Relaxed structures from a DFT study of an adlayer of NiCp on Si-terminated NiSi2(111)

They can include metastable forms and reference structures, such as a clean host or a free molecule. Learned potentials proposed many of the starting structures, and made any amorphous part.

A slab (C40H40Ni56Si96), relaxed in rev-vdW-DF2 with the first 72 atoms held:
232
Lattice="13.3188 0 0 -6.6594 11.5344 0 0 0 30" pbc="T T F"
Si 2.22 0 6
Si 8.879 0 6
Si -1.11 1.922 6
Si 5.549 1.922 6
Si 2.22 3.845 6
Si 8.879 3.845 6
Si -1.11 5.767 6
Si 5.55 5.767 6
Si -4.44 7.69 6
Si 2.22 7.69 6
Si -1.11 9.612 6
Si 5.55 9.612 6
Ni 4.44 0 6.785
Ni 11.099 0 6.785
Ni 1.11 1.922 6.785
Ni 7.769 1.922 6.785
Ni -2.22 3.845 6.785
Ni 4.44 3.845 6.785
Ni 1.11 5.767 6.785
Ni 7.769 5.767 6.785
Ni -2.22 7.69 6.785
Ni 4.44 7.69 6.785
Ni -5.549 9.612 6.785
Ni 1.11 9.612 6.785
Si 0 0 7.57
Si 6.659 0 7.57
Si 3.33 1.922 7.57
Si 9.989 1.922 7.57
Si 0 3.845 7.57
Si 6.659 3.845 7.57
Si -3.33 5.767 7.57
Si 3.33 5.767 7.57
Si 0 7.69 7.57
Si 6.659 7.69 7.57
Si -3.33 9.612 7.57
Si 3.33 9.612 7.57
Si 4.44 0 9.139
Si 11.099 0 9.139
Si 1.11 1.922 9.139
Si 7.769 1.922 9.139
Si -2.22 3.845 9.139
Si 4.44 3.845 9.139
Si 1.11 5.767 9.139
Si 7.769 5.767 9.139
Si -2.22 7.69 9.139
Si 4.44 7.69 9.139
Si -5.549 9.612 9.139
Si 1.11 9.612 9.139
Ni 0 0 9.924
Ni 6.659 0 9.924
Ni 3.33 1.922 9.924
Ni 9.989 1.922 9.924
Ni 0 3.845 9.924
Ni 6.659 3.845 9.924
Ni -3.33 5.767 9.924
Ni 3.33 5.767 9.924
Ni 0 7.69 9.924
Ni 6.659 7.69 9.924
Ni -3.33 9.612 9.924
Ni 3.33 9.612 9.924
Si 2.22 0 10.709
Si 8.879 0 10.709
Si -1.11 1.922 10.709
Si 5.549 1.922 10.709
Si 2.22 3.845 10.709
Si 8.879 3.845 10.709
Si -1.11 5.767 10.709
Si 5.55 5.767 10.709
Si -4.44 7.69 10.709
Si 2.22 7.69 10.709
Si -1.11 9.612 10.709
Si 5.55 9.612 10.709
Si -0.004 0.038 12.29
Si 3.345 1.939 12.284
Si 10.002 1.935 12.303
Si 0.014 3.863 12.3
Si 6.654 3.852 12.274
Si -3.316 5.779 12.272
Si 3.329 5.784 12.304
Si 0.012 7.705 12.296
Si 6.649 7.7 12.262
Si -3.317 9.623 12.275
Si 3.341 9.627 12.306
Si 0.018 11.53 12.279
Ni 2.225 0.009 13
Ni 5.57 1.912 13.042
Ni 8.87 3.871 13.006
Ni 8.861 7.692 13.001
Ni 5.581 9.63 13.044
Ni 8.885 0.009 13.067
Ni -1.102 1.956 13.101
Ni 2.235 3.849 13.068
Ni -1.108 5.782 13.059
Ni 5.56 5.776 13.051
Ni 2.217 7.711 13.081
Ni -1.108 9.625 13.065
Si 11.111 0.009 13.84
Si 4.461 3.845 13.822
Si 1.107 5.761 13.848
Si -2.233 7.698 13.809
Si 4.454 7.695 13.826
Si 4.451 0.004 13.88
Si 1.122 1.931 13.896
Si 7.784 1.93 13.859
Si -2.225 3.867 13.878
Si 7.753 5.781 13.905
Si -5.532 9.621 13.869
Si 1.095 9.628 13.925
Si 2.241 0.018 15.289
Si 8.893 3.889 15.302
Si 8.869 7.701 15.291
Si 5.603 1.909 15.416
Si 5.595 9.621 15.433
Si 2.211 3.821 15.523
Si -1.092 5.761 15.487
Si 5.581 5.787 15.471
Si 2.209 7.719 15.51
Si -1.109 9.643 15.487
Si 2.222 11.517 15.494
Si -1.075 1.967 15.584
Ni -2.24 7.698 16.042
Ni 7.829 1.937 16.143
Ni 4.484 3.846 16.067
Ni 1.112 5.758 16.12
Ni 4.456 7.698 16.085
Ni 4.465 11.51 16.103
Ni 4.495 0.008 16.183
Ni 1.124 1.922 16.193
Ni -2.231 3.914 16.172
Ni 7.728 5.74 16.217
Ni -5.51 9.664 16.17
Ni 1.094 9.629 16.254
Si 3.355 5.776 16.823
Si 10.053 1.9 16.902
Si -0.054 7.661 16.936
Si 3.377 9.596 16.974
Si 6.695 0.104 17.085
Si 3.522 2.022 17.08
Si -3.348 5.834 17.105
Si 6.621 11.439 17.102
Si 6.566 3.728 17.164
Si 0.004 3.848 17.22
Si 6.478 7.892 17.176
Si -3.217 9.601 17.255
Ni 2.367 0.112 17.513
Ni 8.729 7.708 17.483
Ni 8.82 3.834 17.562
Ni -2.273 7.841 18.424
Ni 4.736 3.426 18.53
Ni 4.49 8.391 18.503
Ni 7.03 1.85 18.631
H -1.357 5.231 18.635
C 3.523 5.642 18.733
H 11.521 2.074 18.841
C 10.429 1.938 18.85
H 1.166 1.836 19.039
H 5.75 6.218 18.966
C -0.103 7.185 18.955
C 1.219 0.755 19.122
H 1.943 4.035 19.087
H 0.969 6.965 19.075
H 3.451 11.27 19.125
C 6.643 11.435 19.095
C 4.936 5.541 19.223
H 3.001 6.535 19.169
C 2.962 4.362 19.284
C -1.081 6.112 19.318
C 9.794 0.746 19.368
C 9.618 3.081 19.35
H -1.389 10.789 19.368
H 12.372 0.345 19.465
H 4.757 1.771 19.591
H 10.058 4.043 19.614
H -0.102 9.322 19.649
C -0.622 8.371 19.653
C 7.08 10.187 19.749
C -4.381 11.533 19.664
Ni -0.366 4.3 19.753
H 1.968 9.606 19.844
H 6.443 9.324 19.893
H 3.241 0.386 19.994
H 7.873 5.049 19.985
H 7.733 7.681 20.027
C 8.65 1.091 20.073
C 5.633 1.336 20.122
C 8.537 2.523 20.081
C -2.106 6.686 20.139
C -4.917 10.252 20.067
C 5.034 4.593 20.243
C -1.045 11.409 20.192
C 3.791 3.87 20.304
C 2.686 8.936 20.313
C 4.119 9.14 20.336
H 4.57 10.13 20.276
C -1.777 8.053 20.398
H -4.331 9.457 20.517
H 8.021 0.398 20.626
H -2.961 6.154 20.558
H 7.891 3.088 20.741
H 1.512 2.417 20.946
H 5.903 4.488 20.886
C 8.099 5.65 20.864
C 8.046 7.077 20.878
H 12.225 1.727 21.03
H 3.566 3.071 21.007
C 2.394 7.811 21.099
H -2.326 8.719 21.058
C -0.695 2.719 21.22
C 0.696 3.097 21.16
C 4.668 8.096 21.167
H 1.402 7.408 21.294
C 5.924 1.773 21.483
H 5.714 7.978 21.45
C -0.684 11.018 21.463
C 0.82 4.44 21.61
C 3.611 7.302 21.621
C -1.423 3.837 21.667
H 1.737 5.011 21.706
H 5.986 2.795 21.845
H 10.822 3.908 21.818
H -0.561 10.003 21.836
C -0.488 4.904 21.883
C 8.52 5.222 22.129
H -0.751 5.907 22.213
C 8.453 7.526 22.153
C 6.169 0.666 22.261
H 3.711 6.433 22.271
H 8.643 4.196 22.474
H -4.827 8.557 22.5
C 8.741 6.389 22.93
H 6.456 0.675 23.312
H 9.049 6.388 23.974

A slab (C45H45Ni57Si96), relaxed in rev-vdW-DF2 with the first 72 atoms held:
243
Lattice="13.3188 0 0 -6.6594 11.5344 0 0 0 30" pbc="T T F"
Si 2.22 0 6
Si 8.879 0 6
Si -1.11 1.922 6
Si 5.549 1.922 6
Si 2.22 3.845 6
Si 8.879 3.845 6
Si -1.11 5.767 6
Si 5.55 5.767 6
Si -4.44 7.69 6
Si 2.22 7.69 6
Si -1.11 9.612 6
Si 5.55 9.612 6
Ni 4.44 0 6.785
Ni 11.099 0 6.785
Ni 1.11 1.922 6.785
Ni 7.769 1.922 6.785
Ni -2.22 3.845 6.785
Ni 4.44 3.845 6.785
Ni 1.11 5.767 6.785
Ni 7.769 5.767 6.785
Ni -2.22 7.69 6.785
Ni 4.44 7.69 6.785
Ni -5.549 9.612 6.785
Ni 1.11 9.612 6.785
Si 0 0 7.57
Si 6.659 0 7.57
Si 3.33 1.922 7.57
Si 9.989 1.922 7.57
Si 0 3.845 7.57
Si 6.659 3.845 7.57
Si -3.33 5.767 7.57
Si 3.33 5.767 7.57
Si 0 7.69 7.57
Si 6.659 7.69 7.57
Si -3.33 9.612 7.57
Si 3.33 9.612 7.57
Si 4.44 0 9.139
Si 11.099 0 9.139
Si 1.11 1.922 9.139
Si 7.769 1.922 9.139
Si -2.22 3.845 9.139
Si 4.44 3.845 9.139
Si 1.11 5.767 9.139
Si 7.769 5.767 9.139
Si -2.22 7.69 9.139
Si 4.44 7.69 9.139
Si -5.549 9.612 9.139
Si 1.11 9.612 9.139
Ni 0 0 9.924
Ni 6.659 0 9.924
Ni 3.33 1.922 9.924
Ni 9.989 1.922 9.924
Ni 0 3.845 9.924
Ni 6.659 3.845 9.924
Ni -3.33 5.767 9.924
Ni 3.33 5.767 9.924
Ni 0 7.69 9.924
Ni 6.659 7.69 9.924
Ni -3.33 9.612 9.924
Ni 3.33 9.612 9.924
Si 2.22 0 10.709
Si 8.879 0 10.709
Si -1.11 1.922 10.709
Si 5.549 1.922 10.709
Si 2.22 3.845 10.709
Si 8.879 3.845 10.709
Si -1.11 5.767 10.709
Si 5.55 5.767 10.709
Si -4.44 7.69 10.709
Si 2.22 7.69 10.709
Si -1.11 9.612 10.709
Si 5.55 9.612 10.709
Si 6.66 0.007 12.285
Si 13.3 0.004 12.279
Si 3.333 1.937 12.284
Si 9.999 1.913 12.288
Si 6.64 3.848 12.279
Si 0 3.852 12.285
Si -3.326 5.782 12.284
Si 3.34 5.758 12.288
Si -0.019 7.693 12.279
Si 6.66 7.697 12.285
Si -3.32 9.603 12.288
Si 3.333 9.627 12.284
Ni 8.868 3.841 12.983
Ni 2.208 7.686 12.984
Ni -4.451 11.53 12.983
Ni 8.873 0.003 13.085
Ni -1.102 1.93 13.09
Ni 5.547 1.922 13.071
Ni 2.214 3.848 13.085
Ni -1.112 5.767 13.071
Ni 5.558 5.775 13.09
Ni 8.873 7.693 13.084
Ni -1.101 9.62 13.09
Ni 5.547 9.612 13.071
Si 4.416 0.006 13.826
Si 1.118 1.907 13.838
Si 11.075 3.851 13.826
Si 7.778 5.752 13.837
Si 4.416 7.696 13.826
Si 1.119 9.597 13.838
Si 7.756 1.928 13.861
Si 4.44 3.836 13.889
Si 1.097 5.773 13.861
Si -2.22 7.681 13.888
Si 7.756 9.617 13.861
Si 4.439 11.526 13.889
Si 8.854 3.837 15.283
Si 2.194 7.682 15.284
Si -4.466 11.527 15.283
Si -1.097 1.919 15.49
Si 5.526 1.934 15.508
Si 2.227 3.836 15.492
Si -1.134 5.779 15.508
Si 5.563 5.764 15.49
Si -4.433 7.681 15.491
Si -1.097 9.609 15.49
Si 5.525 9.624 15.508
Si 2.227 11.525 15.492
Ni 4.386 0.01 16.088
Ni 1.147 1.891 16.114
Ni 11.046 3.855 16.088
Ni 7.807 5.736 16.113
Ni 1.082 5.776 16.15
Ni 4.386 7.7 16.088
Ni 1.147 9.581 16.115
Ni 11.107 0.01 16.198
Ni 7.742 1.931 16.15
Ni 4.448 3.854 16.198
Ni -2.213 7.699 16.197
Ni 7.741 9.621 16.15
Si 9.977 1.902 16.876
Si -0.022 3.799 16.861
Si 3.318 5.746 16.873
Si 6.637 7.643 16.86
Si -3.342 9.591 16.875
Si -0.022 11.489 16.86
Si 13.251 0.029 17.099
Si 3.354 1.986 17.077
Si 6.592 3.874 17.1
Si -3.306 5.831 17.078
Si -0.067 7.718 17.097
Si 3.354 9.676 17.079
Ni 2.244 0.007 17.551
Ni 8.904 3.852 17.551
Ni 2.246 7.696 17.553
C -0.201 3.472 18.726
C 6.46 7.315 18.725
C -0.201 11.164 18.724
H 11.476 1.896 18.896
H 4.82 5.738 18.897
H -1.842 9.587 18.894
H 5.777 0.454 19.037
H -0.882 4.296 19.039
H 5.779 8.139 19.038
Ni 2.409 2.138 19.13
Ni 9.07 5.982 19.132
Ni 2.411 9.831 19.134
Ni 0.543 0.624 19.201
C -0.831 2.174 19.199
H 4.609 3.392 19.176
Ni 7.205 4.466 19.204
C 5.832 6.017 19.199
H -2.053 7.242 19.176
Ni 0.544 8.316 19.198
C -0.831 9.865 19.198
H 4.601 11.1 19.183
H 9.089 2.537 19.29
H 2.423 6.376 19.269
H -4.233 10.227 19.284
H 8.257 0.644 19.647
C 1.045 3.556 19.576
H 1.598 4.486 19.648
C 7.707 7.401 19.574
H 8.259 8.332 19.645
C 1.045 11.248 19.575
H 6.475 2.162 19.761
H -0.189 6.012 19.75
H 6.472 9.854 19.751
C 4.007 3.102 20.039
C -2.653 6.951 20.04
C 4.004 10.804 20.046
C 8.521 3.039 20.085
C 1.86 6.883 20.066
C -4.801 10.728 20.079
H 4.528 0.93 20.301
H -2.129 4.78 20.301
H 4.531 8.632 20.289
C 7.154 2.709 20.406
C 0.494 6.554 20.393
C 7.15 10.398 20.398
C -0.305 1.883 20.491
C 6.358 5.728 20.492
C -0.304 9.574 20.489
C 4.146 1.851 20.733
C 0.879 2.676 20.676
C -2.511 5.7 20.733
C 7.542 6.523 20.676
C 4.145 9.547 20.729
C 0.879 10.368 20.674
H 10.1 1.29 20.904
H 3.448 5.131 20.878
H -3.213 8.98 20.88
C 10.294 0.237 21.074
C 3.64 4.08 21.058
C -3.019 7.928 21.06
H 12.522 1.308 21.274
H 5.866 5.155 21.276
C 2.511 7.171 21.329
H -0.796 8.998 21.271
C -4.16 11.018 21.346
C 9.163 3.334 21.351
H 10.228 3.473 21.484
H 3.577 7.309 21.456
H -3.095 11.157 21.481
H 1.457 2.703 21.596
H 8.119 6.553 21.596
H 1.456 10.396 21.595
C 6.989 2.861 21.805
C 0.339 6.7 21.794
C 6.985 10.546 21.797
C 3.827 2.05 22.075
C -2.827 5.899 22.076
C 3.826 9.734 22.073
H 6.06 2.713 22.345
C 3.533 3.444 22.272
H -0.587 6.55 22.339
C -3.122 7.293 22.274
H 6.054 10.399 22.336
C 3.531 11.125 22.283
C 8.223 3.234 22.372
C 1.578 7.069 22.355
C -5.1 10.917 22.366
H 3.827 1.296 22.859
H -2.825 5.145 22.861
H 3.829 8.973 22.851
H 9.894 0.043 23.229
H 3.237 3.906 23.213
H -3.416 7.754 23.216
H 8.407 3.42 23.43
H 1.767 7.249 23.413
H -4.918 11.099 23.425

A slab (C45H45Ni57Si96), relaxed in rev-vdW-DF2 with the first 72 atoms held:
243
Lattice="13.3188 0 0 -6.6594 11.5344 0 0 0 30" pbc="T T F"
Si 2.22 0 6
Si 8.879 0 6
Si -1.11 1.922 6
Si 5.549 1.922 6
Si 2.22 3.845 6
Si 8.879 3.845 6
Si -1.11 5.767 6
Si 5.55 5.767 6
Si -4.44 7.69 6
Si 2.22 7.69 6
Si -1.11 9.612 6
Si 5.55 9.612 6
Ni 4.44 0 6.785
Ni 11.099 0 6.785
Ni 1.11 1.922 6.785
Ni 7.769 1.922 6.785
Ni -2.22 3.845 6.785
Ni 4.44 3.845 6.785
Ni 1.11 5.767 6.785
Ni 7.769 5.767 6.785
Ni -2.22 7.69 6.785
Ni 4.44 7.69 6.785
Ni -5.549 9.612 6.785
Ni 1.11 9.612 6.785
Si 0 0 7.57
Si 6.659 0 7.57
Si 3.33 1.922 7.57
Si 9.989 1.922 7.57
Si 0 3.845 7.57
Si 6.659 3.845 7.57
Si -3.33 5.767 7.57
Si 3.33 5.767 7.57
Si 0 7.69 7.57
Si 6.659 7.69 7.57
Si -3.33 9.612 7.57
Si 3.33 9.612 7.57
Si 4.44 0 9.139
Si 11.099 0 9.139
Si 1.11 1.922 9.139
Si 7.769 1.922 9.139
Si -2.22 3.845 9.139
Si 4.44 3.845 9.139
Si 1.11 5.767 9.139
Si 7.769 5.767 9.139
Si -2.22 7.69 9.139
Si 4.44 7.69 9.139
Si -5.549 9.612 9.139
Si 1.11 9.612 9.139
Ni 0 0 9.924
Ni 6.659 0 9.924
Ni 3.33 1.922 9.924
Ni 9.989 1.922 9.924
Ni 0 3.845 9.924
Ni 6.659 3.845 9.924
Ni -3.33 5.767 9.924
Ni 3.33 5.767 9.924
Ni 0 7.69 9.924
Ni 6.659 7.69 9.924
Ni -3.33 9.612 9.924
Ni 3.33 9.612 9.924
Si 2.22 0 10.709
Si 8.879 0 10.709
Si -1.11 1.922 10.709
Si 5.549 1.922 10.709
Si 2.22 3.845 10.709
Si 8.879 3.845 10.709
Si -1.11 5.767 10.709
Si 5.55 5.767 10.709
Si -4.44 7.69 10.709
Si 2.22 7.69 10.709
Si -1.11 9.612 10.709
Si 5.55 9.612 10.709
Si 0.004 0.024 12.287
Si 6.654 0.024 12.299
Si 3.34 1.946 12.282
Si 10.001 1.927 12.286
Si -0.006 3.868 12.299
Si 6.663 3.869 12.287
Si -3.32 5.79 12.282
Si 3.341 5.772 12.286
Si 0.004 7.713 12.287
Si 6.654 7.713 12.299
Si -3.318 9.616 12.286
Si 3.34 9.635 12.282
Ni 2.241 0.012 13.006
Ni 8.9 3.856 13.006
Ni 2.241 7.701 13.006
Ni 8.876 0.007 13.057
Ni -1.111 1.94 13.085
Ni 5.546 1.958 13.058
Ni 2.217 3.852 13.057
Ni -1.113 5.803 13.058
Ni 5.549 5.784 13.085
Ni -4.442 7.696 13.057
Ni -1.111 9.629 13.085
Ni 5.546 9.648 13.058
Si 1.122 1.917 13.825
Si 7.771 1.943 13.788
Si 1.112 5.788 13.788
Si 7.781 5.762 13.825
Si -5.548 9.633 13.788
Si 1.122 9.607 13.825
Si 4.445 0.033 13.876
Si 11.088 0.012 13.911
Si -2.215 3.878 13.875
Si 4.428 3.857 13.911
Si -2.231 7.702 13.911
Si 4.445 7.723 13.875
Si 2.252 0.015 15.374
Si 8.911 3.859 15.374
Si 2.252 7.704 15.374
Si 12.196 1.937 15.494
Si 5.51 1.988 15.509
Si 2.226 3.836 15.473
Si -1.149 5.833 15.509
Si 5.537 5.782 15.494
Si -4.434 7.681 15.474
Si -1.123 9.627 15.494
Si 5.51 9.677 15.509
Si 2.226 11.525 15.473
Ni 7.77 1.962 16.043
Ni 1.11 5.807 16.043
Ni -5.549 9.651 16.043
Ni 1.139 1.88 16.091
Ni 7.798 5.725 16.092
Ni 1.139 9.57 16.092
Ni 11.045 0.028 16.231
Ni 4.462 0.072 16.163
Ni -2.198 3.917 16.163
Ni 4.385 3.873 16.232
Ni -2.275 7.718 16.232
Ni 4.462 7.761 16.163
Si 6.753 0.031 16.809
Si 0.093 3.876 16.809
Si 6.752 7.721 16.808
Si 0.006 0.01 16.918
Si 9.944 2.036 16.911
Si 6.665 3.855 16.918
Si 3.285 5.88 16.911
Si 0.006 7.7 16.918
Si -3.375 9.725 16.912
Si 3.163 1.877 17.276
Si 9.822 5.723 17.276
Si 3.163 9.567 17.275
H 11.97 1.96 18.502
Ni 10.03 3.735 18.475
H 5.311 5.803 18.502
Ni 3.371 7.579 18.474
H -1.349 9.649 18.504
Ni -3.289 11.423 18.475
H 5.546 2.22 18.631
H -1.113 6.066 18.633
H 5.548 9.907 18.631
Ni 1.119 0.863 18.674
C 0.231 3.552 18.677
Ni 7.778 4.703 18.678
C 6.89 7.395 18.677
Ni 1.119 8.55 18.676
C 0.232 11.24 18.677
C -0.406 2.229 18.975
C 6.253 6.072 18.974
C -0.406 9.917 18.975
H 6.232 0.495 19.075
H -0.428 4.341 19.074
H 6.23 8.183 19.074
H 7.356 2.542 19.428
H 0.696 6.39 19.43
H 7.351 10.242 19.439
H 11.178 0.679 19.464
H 9.915 2.016 19.464
H 4.517 4.525 19.466
H 3.254 5.861 19.464
H -2.143 8.371 19.469
H -3.41 9.703 19.462
Ni 2.974 2.295 19.627
C 5.014 2.364 19.566
C 1.409 3.585 19.627
Ni 9.632 6.14 19.627
C -1.646 6.21 19.567
C 8.067 7.43 19.627
Ni 2.975 9.984 19.627
C 5.015 10.052 19.566
C 1.411 11.274 19.626
H 8.514 0.696 19.872
H 1.853 4.542 19.874
H -4.808 8.387 19.873
C 4.504 3.607 20.029
C -2.157 7.452 20.03
C 4.505 11.296 20.027
C 0.062 1.754 20.208
C 9.456 2.728 20.173
C 8.015 2.855 20.233
C 6.72 5.599 20.209
C 2.796 6.573 20.174
C 1.355 6.7 20.235
C 0.062 9.444 20.209
C -3.864 10.417 20.174
C -5.303 10.547 20.242
H 5.107 0.356 20.586
C 4.777 1.386 20.59
C 1.168 2.583 20.617
H -1.554 4.2 20.586
C -1.884 5.231 20.591
C 7.826 6.428 20.617
H 5.109 8.045 20.588
C 4.779 9.076 20.592
C 1.169 10.272 20.617
H -0.417 1.028 20.851
H 6.241 4.875 20.853
H -0.417 8.72 20.853
C 3.967 3.4 21.328
C -2.693 7.244 21.33
C 3.97 11.09 21.328
C 9.936 2.812 21.52
C 3.277 6.657 21.52
C -3.376 10.498 21.518
H 1.51 2.612 21.65
C 7.658 3.023 21.581
C 1 6.868 21.583
H 1.512 10.301 21.649
C -5.653 10.715 21.591
C 4.133 2.034 21.67
C -2.527 5.879 21.671
H 8.168 6.458 21.65
C 4.137 9.726 21.671
H 10.973 2.715 21.837
H 4.315 6.56 21.836
H -2.338 10.398 21.83
H 10.111 0.313 21.914
H 3.448 4.157 21.915
H -3.212 8.001 21.917
H 6.648 3.119 21.974
H -0.01 6.964 21.977
H 6.657 10.814 21.989
C 8.84 3.004 22.361
C 2.182 6.85 22.362
C -4.467 10.692 22.366
H 3.777 1.548 22.574
H -2.884 5.392 22.575
H 3.782 9.24 22.576
H 8.881 3.105 23.446
H 2.224 6.951 23.447
H -4.42 10.792 23.451

A slab (C45H45Ni57Si96), relaxed in rev-vdW-DF2 with the first 72 atoms held:
243
Lattice="13.3188 0 0 -6.6594 11.5344 0 0 0 30" pbc="T T F"
Si 2.22 0 6
Si 8.879 0 6
Si -1.11 1.922 6
Si 5.549 1.922 6
Si 2.22 3.845 6
Si 8.879 3.845 6
Si -1.11 5.767 6
Si 5.55 5.767 6
Si -4.44 7.69 6
Si 2.22 7.69 6
Si -1.11 9.612 6
Si 5.55 9.612 6
Ni 4.44 0 6.785
Ni 11.099 0 6.785
Ni 1.11 1.922 6.785
Ni 7.769 1.922 6.785
Ni -2.22 3.845 6.785
Ni 4.44 3.845 6.785
Ni 1.11 5.767 6.785
Ni 7.769 5.767 6.785
Ni -2.22 7.69 6.785
Ni 4.44 7.69 6.785
Ni -5.549 9.612 6.785
Ni 1.11 9.612 6.785
Si 0 0 7.57
Si 6.659 0 7.57
Si 3.33 1.922 7.57
Si 9.989 1.922 7.57
Si 0 3.845 7.57
Si 6.659 3.845 7.57
Si -3.33 5.767 7.57
Si 3.33 5.767 7.57
Si 0 7.69 7.57
Si 6.659 7.69 7.57
Si -3.33 9.612 7.57
Si 3.33 9.612 7.57
Si 4.44 0 9.139
Si 11.099 0 9.139
Si 1.11 1.922 9.139
Si 7.769 1.922 9.139
Si -2.22 3.845 9.139
Si 4.44 3.845 9.139
Si 1.11 5.767 9.139
Si 7.769 5.767 9.139
Si -2.22 7.69 9.139
Si 4.44 7.69 9.139
Si -5.549 9.612 9.139
Si 1.11 9.612 9.139
Ni 0 0 9.924
Ni 6.659 0 9.924
Ni 3.33 1.922 9.924
Ni 9.989 1.922 9.924
Ni 0 3.845 9.924
Ni 6.659 3.845 9.924
Ni -3.33 5.767 9.924
Ni 3.33 5.767 9.924
Ni 0 7.69 9.924
Ni 6.659 7.69 9.924
Ni -3.33 9.612 9.924
Ni 3.33 9.612 9.924
Si 2.22 0 10.709
Si 8.879 0 10.709
Si -1.11 1.922 10.709
Si 5.549 1.922 10.709
Si 2.22 3.845 10.709
Si 8.879 3.845 10.709
Si -1.11 5.767 10.709
Si 5.55 5.767 10.709
Si -4.44 7.69 10.709
Si 2.22 7.69 10.709
Si -1.11 9.612 10.709
Si 5.55 9.612 10.709
Si 0.013 0.014 12.285
Si 6.655 0.015 12.292
Si 3.348 1.943 12.286
Si 10.004 1.914 12.283
Si 0.011 3.861 12.299
Si 6.651 3.856 12.285
Si -3.325 5.784 12.276
Si 3.342 5.777 12.294
Si -0.004 7.712 12.284
Si 6.654 7.706 12.301
Si -3.31 9.617 12.285
Si 3.329 9.635 12.286
Ni 2.252 0.008 13.012
Ni 8.885 3.836 12.986
Ni -1.121 5.79 13.043
Ni 2.219 7.702 13.003
Ni 8.871 0.021 13.06
Ni -1.104 1.924 13.079
Ni 5.556 1.944 13.064
Ni 2.231 3.856 13.066
Ni 5.555 5.77 13.092
Ni -4.433 7.692 13.062
Ni -1.109 9.633 13.087
Ni 5.543 9.638 13.054
Si 1.137 1.919 13.811
Si -2.215 3.863 13.811
Si 1.106 5.783 13.801
Si 7.787 5.755 13.806
Si -5.545 9.634 13.766
Si 1.117 9.611 13.837
Si 4.46 0.032 13.901
Si 7.753 1.928 13.855
Si 4.435 3.834 13.922
Si -2.21 7.708 13.904
Si 4.423 7.709 13.852
Si 4.418 11.53 13.918
Si 8.908 3.826 15.286
Si 2.287 0.024 15.39
Si 2.229 7.717 15.392
Si 8.88 0.001 15.478
Si -1.071 1.904 15.47
Si 5.547 1.977 15.539
Si 2.243 3.846 15.509
Si 5.575 5.736 15.505
Si -1.153 5.8 15.481
Si -4.393 7.657 15.473
Si 5.523 9.632 15.488
Si -1.095 9.659 15.508
Ni 1.089 5.784 16.05
Ni -5.512 9.632 16.013
Ni 1.184 1.899 16.074
Ni 7.775 1.964 16.131
Ni -2.214 3.856 16.071
Ni 7.844 5.682 16.067
Ni 4.449 7.712 16.12
Ni 1.151 9.628 16.099
Ni 4.476 0.083 16.194
Ni 4.406 3.844 16.247
Ni -2.215 7.742 16.23
Ni 4.408 11.509 16.249
Si 6.736 7.68 16.71
Si 9.993 1.938 16.812
Si 0.043 3.832 16.848
Si 3.324 5.834 16.926
Si 0.046 7.67 16.923
Si -3.357 9.742 16.927
Si -6.606 11.506 16.871
Si 6.735 0.022 16.995
Si 6.581 3.907 17.091
Si -3.303 5.893 17.193
Si 3.202 9.574 17.323
Si 3.23 1.93 17.389
Ni 8.956 3.867 17.622
H 2.038 4.972 18.323
Ni 3.36 7.575 18.445
Ni 1.248 0.981 18.481
H 11.938 1.479 18.477
Ni 1.199 8.752 18.484
H -1.376 9.389 18.494
Ni -3.205 11.434 18.533
C 6.909 7.566 18.571
C -0.167 3.384 18.726
C -0.487 1.924 18.916
H -1.069 3.988 18.937
C 2.881 5.437 18.881
H 5.068 6.302 18.902
H 6.436 8.524 18.89
C 0.004 11.155 18.913
C -0.479 9.728 19.009
H 5.47 10.463 19.028
H 9.749 1.79 19.197
Ni 7.133 4.683 19.2
C 6.115 6.444 19.172
H 5.851 0.311 19.267
C 9.327 2.793 19.326
C 8.201 7.532 19.349
H -4.422 8.359 19.261
H 4.617 4.045 19.351
H -0.696 5.781 19.378
H 7.169 2.142 19.482
Ni 9.337 5.772 19.525
H -2.458 7.696 19.462
H -3.093 9.646 19.642
Ni 2.708 2.686 19.679
C 3.692 4.509 19.731
H 1.325 6.87 19.66
C 7.925 2.858 19.788
C 0.849 3.646 19.807
C 2.35 6.484 19.783
Ni 2.808 10.04 19.902
C 4.877 10.332 19.931
C 1.117 11.184 19.958
C 0.119 1.466 20.112
H -5.711 10.135 20.136
C 10.059 3.731 20.182
H 1.045 4.652 20.158
C 0.05 9.102 20.153
H -2.182 3.783 20.274
C -1.201 6.099 20.284
C -2.363 6.964 20.269
H 4.985 8.106 20.349
C -3.469 10.436 20.312
H 8.093 0.6 20.381
H 10.942 0.898 20.471
C 6.639 6.183 20.458
C 7.92 6.873 20.573
H -0.322 8.197 20.626
C 4.613 9.091 20.612
H -0.115 0.558 20.654
C 0.888 2.54 20.678
C 4.265 11.371 20.684
C 0.98 10.016 20.774
C -4.861 10.379 20.77
H 5.79 1.757 20.938
C 7.858 3.711 20.91
H 3.174 1.31 21.006
C 9.182 4.276 21.129
C 3.668 5.077 21.054
C 2.861 6.196 21.095
H 6.091 5.787 21.312
H 8.397 7.062 21.529
C -2.683 10.673 21.499
H -1.598 10.709 21.545
C 3.688 2.054 21.638
H 7.027 3.778 21.605
C -0.841 5.854 21.594
C 5.118 2.106 21.715
H 1.19 2.572 21.718
C -2.595 7.331 21.667
C 3.881 9.388 21.795
H 1.206 9.962 21.838
C 3.668 10.783 21.837
H 4.2 4.653 21.905
H -0.033 5.214 21.946
H 9.488 4.867 21.993
H 2.591 6.749 21.994
H -3.311 8.071 22.018
C -4.895 10.658 22.12
C -1.711 6.63 22.451
H 3.524 8.662 22.519
C -3.544 10.83 22.577
H 3.095 11.323 22.589
H -5.789 10.73 22.74
C 3.189 2.499 22.924
C 5.474 2.58 22.971
H 2.152 2.543 23.251
H 6.485 2.705 23.358
H -1.652 6.664 23.539
H -3.245 11.051 23.6
C 4.269 2.825 23.719
H 4.224 3.19 24.744
